Relaxed structures: I41/amd Sn(100) on P-62m Pd2Si(0001)

2 cells of Sn(100) on 1 of Pd2Si(0001), with [01-1] along [11-20]; the film is strained by +1.5% and −4.1% in the plane and +1.7% along its normal. The learned potential PET-MAD placed the film on the substrate, for up to three pairs of terminations. DFT then relaxed up to 6 Å on each side of the interface, with the rest of the substrate held and the rest of the film rigid, and the same atoms of each slab alone.

The interface (Pd24Si12Sn16), relaxed in r2SCAN+rVV10:
52
Lattice="6.4656 0 0 -3.2328 5.5994 0 0 0 38.4" pbc="T T F"
Pd 0.886 1.543 7.566
Pd -2.342 4.059 7.565
Pd 1.451 5.595 7.567
Si 3.231 1.868 7.836
Si -0.002 3.733 7.861
Si 0 0 9.189
Pd 2.513 0.008 9.296
Pd 5.2 2.173 9.295
Pd 1.981 3.42 9.298
Pd 4.761 0 11.014
Pd 0.851 1.479 11.013
Pd -2.378 4.123 11.013
Si 3.231 1.868 11.086
Si 0.001 3.735 11.081
Si 0 0 12.753
Pd 2.544 0 12.753
Pd -1.272 2.203 12.753
Pd 1.961 3.396 12.753
Pd 4.753 0 14.499
Pd 0.856 1.483 14.499
Si 3.233 1.867 14.499
Si 0 3.733 14.499
Pd -2.377 4.116 14.499
Si -0.01 0.018 16.238
Pd 2.554 0.013 16.223
Pd -1.249 2.186 16.249
Pd 1.938 3.402 16.226
Pd 4.07 4.141 17.908
Pd 0.928 1.484 18.012
Si 3.268 1.867 17.965
Si -0.001 3.706 17.956
Pd 1.482 5.568 18.011
Pd -1.257 2.242 19.593
Si 6.427 0.063 19.723
Pd 2.133 3.412 19.781
Pd -0.798 5.376 19.807
Sn 4.223 3.853 21.701
Sn 2.129 1.576 21.827
Sn 0.815 4.566 21.864
Sn -0.738 1.298 22.19
Sn 2.437 1.242 24.837
Sn 0.88 4.198 24.838
Sn 3.824 4.462 24.793
Sn -1.031 1.897 24.989
Sn -0.79 1.378 27.869
Sn 2.282 1.654 27.868
Sn -2.406 4.178 27.869
Sn 0.666 4.454 27.868
Sn 2.423 1.42 30.836
Sn -0.926 1.619 30.84
Sn 0.807 4.22 30.836
Sn -2.542 4.419 30.84

The strained slab of I41/amd Sn(100) alone (Sn16), relaxed in r2SCAN+rVV10:
16
Lattice="6.4656 0 0 -3.2328 5.5994 0 0 0 22.4" pbc="T T F"
Sn -0.834 1.521 6.723
Sn 2.391 1.498 6.724
Sn -2.451 4.321 6.723
Sn 0.774 4.298 6.724
Sn 2.44 1.468 9.69
Sn -0.882 1.55 9.69
Sn 0.824 4.268 9.69
Sn -2.499 4.35 9.69
Sn -0.754 1.372 12.684
Sn 2.318 1.648 12.683
Sn -2.37 4.172 12.684
Sn 0.702 4.448 12.683
Sn 2.459 1.414 15.651
Sn -0.89 1.613 15.654
Sn 0.843 4.214 15.651
Sn -2.506 4.413 15.654

The interface (Pd24Si12Sn16), relaxed in r2SCAN+rVV10:
52
Lattice="6.4656 0 0 -3.2328 5.5994 0 0 0 38.4" pbc="T T F"
Si 0 0.002 7.457
Pd 2.461 0 7.584
Pd 5.233 2.133 7.584
Pd 2.002 3.471 7.586
Si 3.232 1.868 9.041
Si 0 3.735 9.046
Pd 4.737 0.002 9.236
Pd 0.864 1.499 9.234
Pd -2.368 4.103 9.234
Si 0 0 10.949
Pd 2.554 0 10.964
Pd 5.186 2.211 10.964
Pd 1.955 3.389 10.964
Pd 4.753 0 12.672
Pd 0.856 1.483 12.672
Si 3.233 1.867 12.672
Si 0 3.733 12.672
Pd -2.377 4.116 12.672
Si 0 0 14.418
Pd 2.544 0 14.418
Pd -1.272 2.203 14.418
Pd 1.961 3.396 14.418
Si 3.23 1.868 16.048
Si -0.001 3.736 16.043
Pd 4.757 0.021 16.166
Pd 0.869 1.478 16.182
Pd 4.07 4.112 16.164
Pd -1.231 2.22 17.913
Pd 1.93 3.473 17.919
Pd -0.704 5.503 17.904
Si 3.222 5.59 17.967
Si 3.209 1.889 19.222
Si 0.025 3.701 19.433
Pd 0.905 1.458 19.683
Pd 4.715 0.066 19.752
Pd 4.09 4.099 19.803
Sn -0.752 5.395 21.746
Sn 4.477 2.155 21.913
Sn 2.566 4.722 22.047
Sn 0.893 2.394 22.226
Sn 4.061 2.405 25.004
Sn -0.58 4.805 24.985
Sn 2.387 5.145 25
Sn 1.08 1.841 25.064
Sn 4.248 2.013 28.018
Sn 0.854 2.289 28.018
Sn 2.632 4.813 28.018
Sn -0.762 5.089 28.018
Sn 0.995 2.055 30.985
Sn 4.112 2.254 30.989
Sn -0.621 4.855 30.985
Sn 2.495 5.054 30.989
